Relaxed crystal structures

Y2Cu4P5 (I4/mmm), relaxed in r2SCAN:
{"group": "I4/mmm", "cell": {"a": 3.772, "c": 24.755}, "sites": [["Y", "4e", 0, 0, 0.1602], ["Cu", "8g", 0, 0.5, 0.0556], ["P", "2a", 0, 0, 0], ["P", "4d", 0, 0.5, 0.25], ["P", "4e", 0, 0, 0.3863]]}

YCu2In (Fm-3m), relaxed in r2SCAN:
{"group": "Fm-3m", "cell": {"a": 6.596}, "sites": [["Y", "4a", 0, 0, 0], ["In", "4b", 0.5, 0.5, 0.5], ["Cu", "8c", 0.25, 0.25, 0.25]]}

YScCu2In (P42/mnm), relaxed in r2SCAN:
{"group": "P4_2/mnm", "cell": {"a": 7.354, "c": 7.196}, "sites": [["Y", "4f", 0.3356, 0.3356, 0], ["Sc", "4g", 0.1761, -0.1761, 0], ["Cu", "8j", 0.1207, 0.1207, 0.2268], ["In", "4d", 0, 0.5, 0.25]]}

YScCu2Al (P42/mnm), relaxed in r2SCAN:
{"group": "P4_2/mnm", "cell": {"a": 7.147, "c": 7.257}, "sites": [["Y", "4f", 0.3298, 0.3298, 0], ["Sc", "4g", 0.1769, -0.1769, 0], ["Cu", "8j", 0.1238, 0.1238, 0.2371], ["Al", "4d", 0, 0.5, 0.25]]}

YScCu2Zn (P42/mnm), relaxed in r2SCAN:
{"group": "P4_2/mnm", "cell": {"a": 7.101, "c": 7.295}, "sites": [["Y", "4f", 0.3224, 0.3224, 0], ["Sc", "4g", 0.1748, -0.1748, 0], ["Cu", "8j", 0.1226, 0.1226, 0.248], ["Zn", "4d", 0, 0.5, 0.25]]}

YScCu2Ga (P42/mnm), relaxed in r2SCAN:
{"group": "P4_2/mnm", "cell": {"a": 7.069, "c": 7.336}, "sites": [["Y", "4f", 0.3241, 0.3241, 0], ["Sc", "4g", 0.1747, -0.1747, 0], ["Cu", "8j", 0.1229, 0.1229, 0.2458], ["Ga", "4d", 0, 0.5, 0.25]]}

YScCu2Sn (P42/mnm), no spin, relaxed in r2SCAN:
{"group": "P4_2/mnm", "cell": {"a": 7.299, "c": 7.26}, "sites": [["Y", "4f", 0.3391, 0.3391, 0], ["Sc", "4g", 0.1768, -0.1768, 0], ["Cu", "8j", 0.1204, 0.1204, 0.2197], ["Sn", "4d", 0, 0.5, 0.25]]}

YZrCu2In (P42/mnm), relaxed in r2SCAN:
{"group": "P4_2/mnm", "cell": {"a": 7.336, "c": 7.178}, "sites": [["Y", "4f", 0.3403, 0.3403, 0], ["Zr", "4g", 0.1765, -0.1765, 0], ["Cu", "8j", 0.1224, 0.1224, 0.2174], ["In", "4d", 0, 0.5, 0.25]]}

YZrCu2Al (P42/mnm), relaxed in r2SCAN:
{"group": "P4_2/mnm", "cell": {"a": 7.167, "c": 7.161}, "sites": [["Y", "4f", 0.3367, 0.3367, 0], ["Zr", "4g", 0.1797, -0.1797, 0], ["Cu", "8j", 0.1247, 0.1247, 0.2232], ["Al", "4d", 0, 0.5, 0.25]]}

YTiCu2In (P42/mnm), no spin, relaxed in r2SCAN:
{"group": "P4_2/mnm", "cell": {"a": 7.221, "c": 6.936}, "sites": [["Y", "4f", 0.345, 0.345, 0], ["Ti", "4g", 0.1755, -0.1755, 0], ["Cu", "8j", 0.1219, 0.1219, 0.2032], ["In", "4d", 0, 0.5, 0.25]]}

YHfCu2In (P42/mnm), relaxed in r2SCAN:
{"group": "P4_2/mnm", "cell": {"a": 7.267, "c": 7.214}, "sites": [["Y", "4f", 0.3395, 0.3395, 0], ["Hf", "4g", 0.1718, -0.1718, 0], ["Cu", "8j", 0.1235, 0.1235, 0.2222], ["In", "4d", 0, 0.5, 0.25]]}

YHfCu2Al (P42/mnm), no spin, relaxed in r2SCAN:
{"group": "P4_2/mnm", "cell": {"a": 7.107, "c": 7.17}, "sites": [["Y", "4f", 0.3365, 0.3365, 0], ["Hf", "4g", 0.1755, -0.1755, 0], ["Cu", "8j", 0.1258, 0.1258, 0.2269], ["Al", "4d", 0, 0.5, 0.25]]}

LiYScCu2 (P42/mnm), no spin, relaxed in r2SCAN:
{"group": "P4_2/mnm", "cell": {"a": 7.609, "c": 6.716}, "sites": [["Y", "4f", 0.3445, 0.3445, 0], ["Sc", "4g", 0.1912, -0.1912, 0], ["Cu", "8j", 0.1189, 0.1189, 0.2028], ["Li", "4d", 0, 0.5, 0.25]]}
